Relaxed crystal structures

K2CO3 (P63/mmc), relaxed in HSE06:
{"group": "P6_3/mmc", "cell": {"a": 5.722, "c": 7.097}, "sites": [["K", "2a", 0, 0, 0], ["K", "2c", "1/3", "2/3", 0.25], ["C", "2d", "1/3", "2/3", 0.75], ["O", "6h", 0.7963, 0.5926, 0.25]]}

KNaO (P-43m), relaxed in HSE06:
{"group": "P-43m", "cell": {"a": 5.976}, "sites": [["K", "1a", 0, 0, 0], ["K", "3d", 0.5, 0, 0], ["Na", "1b", 0.5, 0.5, 0.5], ["Na", "3c", 0, 0.5, 0.5], ["O", "4e", 0.2653, 0.2653, 0.2653]]}

K4Na2O3 (C2/m), relaxed in HSE06:
{"group": "I2/m", "cell": {"a": 13.976, "b": 4.143, "c": 6.226, "beta": 93.26}, "sites": [["Na", "4i", 0.3111, 0, 0.2917], ["K", "4i", 0.6637, 0, 0.224], ["K", "4i", 1.0172, 0, 0.2493], ["O", "4i", 0.1801, 0, 0.0317], ["O", "2d", 0.5, 0, 0]]}

K5Na3O4 (P-42m), relaxed in HSE06:
{"group": "P-42m", "cell": {"a": 6.089, "c": 6.083}, "sites": [["K", "1a", 0, 0, 0], ["K", "2e", 0.5, 0, 0], ["K", "1c", 0, 0, 0.5], ["K", "1d", 0.5, 0.5, 0], ["Na", "1b", 0.5, 0.5, 0.5], ["Na", "2f", 0.5, 0, 0.5], ["O", "4n", 0.2583, 0.2583, 0.2722]]}

K3AgO2 (P42/mcm), relaxed in HSE06:
{"group": "P4_2/mcm", "cell": {"a": 6.006, "c": 6.814}, "sites": [["K", "2d", 0.5, 0.5, 0.25], ["K", "4e", 0, 0.5, 0.25], ["Ag", "2a", 0, 0, 0], ["O", "4i", 0.2479, 0.2479, 0]]}

KNaO (Fddd), relaxed in PBE:
{"group": "Fddd", "origin": 1, "cell": {"a": 8.524, "b": 8.717, "c": 12.141}, "sites": [["K", "16g", 0, 0, 0.1279], ["Na", "16g", 0, 0, 0.3833], ["O", "16e", 0.2724, 0, 0]]}

K5Na3O4 (I-42m), relaxed in HSE06:
{"group": "I-42m", "cell": {"a": 6.09, "c": 12.15}, "sites": [["K", "2a", 0, 0, 0], ["K", "4d", 0, 0.5, 0.25], ["K", "4e", 0, 0, 0.2526], ["Na", "2b", 0, 0, 0.5], ["Na", "4c", 0, 0.5, 0], ["O", "8i", 0.2622, 0.2622, 0.1136]]}

K5Na3O4 (Amm2), relaxed in HSE06:
{"group": "Amm2", "cell": {"a": 4.275, "b": 8.712, "c": 12.182}, "sites": [["K", "2a", 0, 0, 0.994], ["K", "2a", 0, 0, 0.2464], ["K", "2a", 0, 0, 0.7377], ["K", "4e", 0.5, 0.2452, 0.2442], ["Na", "4e", 0.5, 0.2671, -0.0074], ["Na", "2a", 0, 0, 0.489], ["O", "2b", 0.5, 0, 0.1166], ["O", "2b", 0.5, 0, 0.6029], ["O", "4d", 0, 0.2634, 0.8818]]}

KNaO (C2/c), relaxed in PBE:
{"group": "C2/c", "cell": {"a": 8.217, "b": 9.372, "c": 7.316, "beta": 122.46}, "sites": [["K", "8f", 0.1031, 0.1467, 0.0156], ["Na", "8f", 0.3752, 0.0828, 0.5319], ["O", "8f", 0.7216, 0.0991, 0.7246]]}

KLiO (C2/c), relaxed in PBE:
{"group": "C2/c", "cell": {"a": 7.277, "b": 9.284, "c": 6.597, "beta": 117.16}, "sites": [["K", "8f", 0.0698, 0.1629, 0.0307], ["Li", "8f", 0.3929, 0.0358, 0.5686], ["O", "8f", 0.6975, 0.0649, 0.7067]]}

KBO2 (I-42d), relaxed in PBE:
{"group": "I-42d", "cell": {"a": 4.898, "c": 6.852}, "sites": [["B", "4a", 0, 0, 0], ["K", "4b", 0, 0, 0.5], ["O", "8d", 0.0451, 0.25, 0.125]]}

KNaO (C2/c), relaxed in HSE06:
{"group": "C2/c", "cell": {"a": 8.133, "b": 9.217, "c": 7.221, "beta": 122.54}, "sites": [["K", "8f", 0.1039, 0.1458, 0.0151], ["Na", "8f", 0.3762, 0.0835, 0.5316], ["O", "8f", 0.721, 0.0993, 0.7254]]}

K3NbO4 (I-43m), relaxed in PBE:
{"group": "I-43m", "cell": {"a": 6.8}, "sites": [["Nb", "2a", 0, 0, 0], ["K", "6b", 0, 0.5, 0.5], ["O", "8c", 0.1586, 0.1586, 0.1586]]}

K3AsO4 (I-43m), relaxed in HSE06:
{"group": "I-43m", "cell": {"a": 6.607}, "sites": [["As", "2a", 0, 0, 0], ["K", "6b", 0, 0.5, 0.5], ["O", "8c", 0.1486, 0.1486, 0.1486]]}

KLiO (C2/c), relaxed in HSE06:
{"group": "C2/c", "cell": {"a": 7.15, "b": 9.164, "c": 6.518, "beta": 116.45}, "sites": [["K", "8f", 0.0687, 0.1625, 0.0294], ["Li", "8f", 0.3942, 0.0358, 0.5709], ["O", "8f", 0.698, 0.0644, 0.7043]]}
